Relaxed crystal structures

LiAgO2 (F222), relaxed in r2SCAN:
{"group": "F222", "cell": {"a": 2.98, "b": 5.803, "c": 10.213}, "sites": [["Ag", "4a", 0, 0, 0], ["Li", "4c", 0.25, 0.25, 0.25], ["O", "8g", 0, 0, 0.3675]]}

LiAgO2 (Imm2), relaxed in r2SCAN:
{"group": "Imm2", "cell": {"a": 2.933, "b": 3.283, "c": 10.241}, "sites": [["Ag", "2a", 0, 0, 0], ["Li", "2a", 0, 0, 0.2641], ["O", "2b", 0, 0.5, 0.6326], ["O", "2b", 0, 0.5, 0.3677]]}

LiZn4N3 (Cm), relaxed in r2SCAN:
{"group": "Cm", "cell": {"a": 11.731, "b": 3.296, "c": 4.946, "beta": 113.23}, "sites": [["N", "2a", 0, 0, 0], ["N", "2a", 0.3314, 0, 0.3672], ["N", "2a", 0.6627, 0, 0.6773], ["Zn", "2a", 0.5084, 0, 0.7847], ["Zn", "2a", 0.8994, 0, 0.2319], ["Zn", "2a", 0.1466, 0, 0.3831], ["Zn", "2a", 0.2123, 0, 0.9412], ["Li", "2a", 0.8275, 0, 0.6393]]}
